Relaxed crystal structures

YRuGeSb (Immm), relaxed in r2SCAN:
{"group": "Immm", "cell": {"a": 4.522, "b": 9.13, "c": 16.202}, "sites": [["Y", "4g", 0, 0.2384, 0], ["Y", "4i", 0, 0, 0.2004], ["Ru", "8l", 0, 0.2502, 0.3575], ["Ge", "4i", 0, 0, 0.4229], ["Ge", "4j", 0.5, 0, 0.0773], ["Sb", "8l", 0, 0.3399, 0.1982]]}

YRhSi2 (Immm), relaxed in r2SCAN:
{"group": "Immm", "cell": {"a": 4.187, "b": 8.622, "c": 15.559}, "sites": [["Y", "4g", 0, 0.2396, 0], ["Y", "4i", 0, 0, 0.2061], ["Rh", "8l", 0, 0.2473, 0.3528], ["Si", "4i", 0, 0, 0.4213], ["Si", "4j", 0.5, 0, 0.0756], ["Si", "8l", 0, 0.3486, 0.1966]]}

Y2Ir2AlGe3 (Immm), relaxed in r2SCAN:
{"group": "Immm", "cell": {"a": 4.239, "b": 8.999, "c": 15.917}, "sites": [["Y", "4g", 0, 0.2372, 0], ["Y", "4i", 0, 0, 0.2095], ["Ir", "8l", 0, 0.2546, 0.3543], ["Al", "4i", 0, 0, 0.4163], ["Ge", "4j", 0.5, 0, 0.077], ["Ge", "8l", 0, 0.3469, 0.1959]]}

Y2Ir2Ge3As (Immm), relaxed in r2SCAN:
{"group": "Immm", "cell": {"a": 4.233, "b": 8.733, "c": 16.41}, "sites": [["Y", "4g", 0, 0.259, 0], ["Y", "4i", 0, 0, 0.2028], ["Ir", "8l", 0, 0.249, 0.3544], ["As", "4i", 0, 0, 0.4236], ["Ge", "4j", 0.5, 0, 0.0744], ["Ge", "8l", 0, 0.3452, 0.2052]]}

Y2Pt2Ge3As (Immm), relaxed in r2SCAN:
{"group": "Immm", "cell": {"a": 4.278, "b": 8.597, "c": 16.886}, "sites": [["Y", "4g", 0, 0.2516, 0], ["Y", "4i", 0, 0, 0.1953], ["Pt", "8l", 0, 0.2483, 0.3508], ["As", "4i", 0, 0, 0.4285], ["Ge", "4j", 0.5, 0, 0.0716], ["Ge", "8l", 0, 0.349, 0.2056]]}

YThPt2Ge4 (Immm), relaxed in r2SCAN:
{"group": "Immm", "cell": {"a": 4.354, "b": 8.677, "c": 16.645}, "sites": [["Th", "4g", 0, 0.2498, 0], ["Y", "4i", 0, 0, 0.2002], ["Pt", "8l", 0, 0.2479, 0.3503], ["Ge", "4i", 0, 0, 0.427], ["Ge", "4j", 0.5, 0, 0.074], ["Ge", "8l", 0, 0.3496, 0.2023]]}

YPaIr2Ge4 (Immm), relaxed in r2SCAN:
{"group": "Immm", "cell": {"a": 4.258, "b": 8.86, "c": 16.018}, "sites": [["Pa", "4g", 0, 0.2401, 0], ["Y", "4i", 0, 0, 0.2055], ["Ir", "8l", 0, 0.2473, 0.3585], ["Ge", "4i", 0, 0, 0.425], ["Ge", "4j", 0.5, 0, 0.0759], ["Ge", "8l", 0, 0.3442, 0.2033]]}

YPaOs2Ge4 (Immm), relaxed in r2SCAN:
{"group": "Immm", "cell": {"a": 4.176, "b": 9.119, "c": 15.863}, "sites": [["Pa", "4g", 0, 0.2427, 0], ["Y", "4i", 0, 0, 0.2091], ["Os", "8l", 0, 0.2482, 0.3636], ["Ge", "4i", 0, 0, 0.4225], ["Ge", "4j", 0.5, 0, 0.0771], ["Ge", "8l", 0, 0.3406, 0.2033]]}

YPaIr2Ge4 (Immm), relaxed in r2SCAN:
{"group": "Immm", "cell": {"a": 4.327, "b": 8.683, "c": 16.265}, "sites": [["Y", "4g", 0, 0.2377, 0], ["Pa", "4i", 0, 0, 0.2068], ["Ir", "8l", 0, 0.2493, 0.3504], ["Ge", "4i", 0, 0, 0.4252], ["Ge", "4j", 0.5, 0, 0.0752], ["Ge", "8l", 0, 0.3468, 0.1982]]}

YPaIr2Ge4 (Immm), relaxed in PBEsol:
{"group": "Immm", "cell": {"a": 4.301, "b": 8.652, "c": 16.12}, "sites": [["Y", "4g", 0, 0.2359, 0], ["Pa", "4i", 0, 0, 0.2065], ["Ir", "8l", 0, 0.2508, 0.3506], ["Ge", "4i", 0, 0, 0.424], ["Ge", "4j", 0.5, 0, 0.0753], ["Ge", "8l", 0, 0.3475, 0.1977]]}
